Relaxed surfaces of Mn2CuNiS4 (I-42m)

Miller indices refer to the conventional cell with roughly a = 5.4 Å, c = 10.5 Å. A slab's termination, or an adsorbate's site, needn't be the most stable one. Unless it was free, the lattice is the bulk crystal's, which may come from another functional.

A (001) slab (4 Cu, 8 Mn, 4 Ni and 16 S atoms, net moment 28 μB), relaxed in r2SCAN with the first 12 atoms held:
32
Lattice="7.5858 0 0 0 7.5858 0 0 0 24.7916" pbc="T T F"
S 0 1.854 11.167
S 3.793 1.939 11.167
S 3.793 5.647 11.167
S 0 5.732 11.167
Ni 0 0 12.396
Cu 3.793 0 12.396
Cu 0 3.793 12.396
Ni 3.793 3.793 12.396
S 1.854 0 13.625
S 5.732 0 13.625
S 1.939 3.793 13.625
S 5.647 3.793 13.625
S 1.422 3.793 8.335
S 6.164 3.793 8.335
S 2.006 0 8.53
S 5.58 0 8.53
Cu 0 0 9.604
Mn 1.902 2.065 9.709
Mn 5.684 2.065 9.709
Mn 1.902 5.521 9.709
Mn 5.684 5.521 9.709
Ni 3.793 0 9.862
Ni 0 3.793 14.989
Mn 1.958 1.85 15.071
Mn 5.627 1.85 15.071
Mn 1.958 5.736 15.071
Mn 5.627 5.736 15.071
S 0 2.037 16.269
S 0 5.549 16.269
Cu 3.793 3.793 16.423
S 3.793 1.68 16.487
S 3.793 5.906 16.487

A (001) slab (2 Cu, 4 Mn, 2 Ni and 8 S atoms, net moment 14 μB), relaxed in r2SCAN with the first 8 atoms held:
16
Lattice="5.364 0 0 0 5.364 0 0 0 23.5628" pbc="T T F"
Mn 2.682 0 9.768
Mn 0 2.682 9.768
S 4.053 1.311 11.167
S 1.311 4.053 11.167
Ni 0 0 12.396
Cu 2.682 2.682 12.396
S 1.311 1.311 13.625
S 4.053 4.053 13.625
S 1.492 1.492 8.367
S 3.872 3.872 8.367
Cu 0 0 8.918
Ni 2.682 2.682 9.858
Mn 2.682 0 15.051
Mn 0 2.682 15.051
S 3.654 1.71 16.2
S 1.71 3.654 16.2

A (103) slab (8 Cu, 16 Mn, 8 Ni and 32 S atoms, net moment 56 μB), relaxed in r2SCAN:
64
Lattice="5.364 0 0 0 19.221 0 0 0 26.0139" pbc="T T F"
S 4.39 5.195 7.528
S 1.648 14.623 7.889
S 3.676 8.686 8.12
S 1.021 18.006 8.272
S 1.344 2.587 8.595
Mn 5.006 7.036 8.745
S 4.225 12.022 8.926
Mn 2.875 4.302 9.026
Cu 2.079 0.507 9.098
Ni 0.181 4.391 9.198
Cu 5.099 9.954 9.177
Mn 2.029 16.292 9.285
Mn 0.13 13.869 9.366
S 1.555 6.14 9.753
S 4.202 15.81 9.928
Ni 2.62 8.113 10.01
Ni 5.305 17.751 10.196
S 3.959 0.267 10.296
S 1.478 9.927 10.538
Mn 0.15 2.008 10.591
Mn 2.854 11.867 10.784
S 4.125 3.902 11.014
S 1.322 13.554 11.399
Cu 0.064 5.777 11.522
S 4.096 7.636 11.682
Cu 2.837 15.249 11.685
S 1.476 17.165 11.78
Mn 2.793 19.1 12.311
Mn 0.087 9.482 12.401
S 1.452 1.798 12.538
Ni 2.814 3.543 12.809
S 4.115 11.386 12.761
Ni 0.132 13.074 13.205
S 1.433 5.231 13.253
S 4.134 14.819 13.476
Mn 2.769 7.135 13.612
Mn 0.111 16.738 13.703
S 4.158 18.673 14.234
Cu 0.155 1.368 14.329
S 1.414 8.981 14.332
Cu 2.746 10.84 14.492
S 4.004 3.063 14.615
S 1.443 12.715 14.999
Mn 0.172 4.75 15.23
Mn 2.832 14.609 15.423
S 4.16 6.69 15.476
S 1.277 16.35 15.718
Ni 2.623 18.087 15.818
Ni 5.302 8.504 16.004
S 1.52 0.807 16.086
S 4.237 10.477 16.261
Mn 2.812 2.748 16.647
Mn 4.711 0.325 16.729
Cu 2.417 6.663 16.837
Ni 2.863 12.226 16.816
Cu 4.761 16.11 16.916
Mn 0.193 12.314 16.987
S 1.543 4.595 17.088
Mn 2.324 9.581 17.269
S 4.026 14.03 17.419
S 3.703 17.831 17.741
S 0.994 7.931 17.894
S 4.33 1.994 18.125
S 1.708 11.422 18.486

A (112) slab (4 Cu, 8 Mn, 4 Ni and 16 S atoms, net moment 28 μB), relaxed in r2SCAN with the first 16 atoms held:
32
Lattice="6.4815 0 0 0 7.5858 0 0 0 24.3601" pbc="T T F"
S 6.393 3.793 10.216
S 6.343 0 10.284
S 3.265 1.854 10.35
S 3.265 5.732 10.35
Ni 4.262 0 11.069
Mn 1.021 1.896 11.069
Cu 4.262 3.793 11.069
Mn 1.021 5.689 11.069
S 4.173 0 13.291
S 1.046 1.939 13.425
S 4.124 3.793 13.36
S 1.046 5.647 13.425
Cu 2.042 0 14.144
Mn 5.283 1.896 14.144
Ni 2.042 3.793 14.144
Mn 5.283 5.689 14.144
S 2.132 0 7.342
S 5.409 1.924 7.353
S 2.037 3.793 7.387
S 5.409 5.662 7.353
Cu 6.448 0 7.959
Mn 3.244 1.908 7.986
Ni 6.389 3.793 7.982
Mn 3.244 5.678 7.986
Mn 2.783 1.87 15.9
Mn 2.783 5.716 15.9
Ni 6.1 0 16.081
S 5.029 1.832 16.55
S 1.705 3.793 16.51
Cu 5.996 3.793 16.477
S 5.029 5.754 16.55
S 1.694 0 16.682

A (101) slab (6 Cu, 12 Mn, 6 Ni and 24 S atoms, net moment 42 μB), relaxed in r2SCAN with the first 20 atoms held:
48
Lattice="6.4815 0 0 -2.0423 9.7665 0 0 0 28.6136" pbc="T T F"
S 3.265 2.968 11.386
S -0.996 7.851 11.386
Mn 1.021 2.482 11.918
Mn 3.241 7.365 11.918
S -0.138 4.449 12.503
S 2.081 9.332 12.503
Ni 4.262 3.955 13.112
Ni 0 8.838 13.112
S 1.046 0.965 13.722
S 3.265 5.848 13.722
Mn 5.283 0.545 14.307
Mn 1.021 5.428 14.307
S 4.173 2.555 14.839
S -0.089 7.438 14.839
Cu 2.042 2.018 15.501
Cu 4.262 6.901 15.501
S 1.046 3.977 16.164
S 3.265 8.86 16.164
Mn 5.283 3.491 16.696
Mn 1.021 8.374 16.696
S 4.155 8.431 7.569
S 2.064 3.658 7.814
S -1.078 5.176 8.732
S 1.024 9.609 8.865
Ni 2.666 8.207 8.993
Ni 0.297 3.598 9.056
Mn 2.223 1.898 9.195
Mn -1.204 9.008 9.377
Mn 3.363 4.625 9.507
S -0.059 1.594 9.951
S 2.05 6.46 10.135
Cu 4.213 0.903 10.673
Cu -0.128 5.85 10.665
S 4.097 5.448 17.253
S 2.033 0.646 17.481
Ni 6.402 0.004 17.828
Ni 2.008 4.993 17.901
S 5.474 1.934 18.473
S 0.948 6.918 18.63
Mn 5.171 6.126 19.214
Mn 3.307 1.837 19.335
S 4.189 8.249 19.488
Mn -0.242 9.122 19.604
S 2.087 3.708 19.667
Cu -0.088 3.478 19.823
Cu 2.098 8.326 19.979
S 5.243 4.83 21.004
S 3.256 0.253 21.085
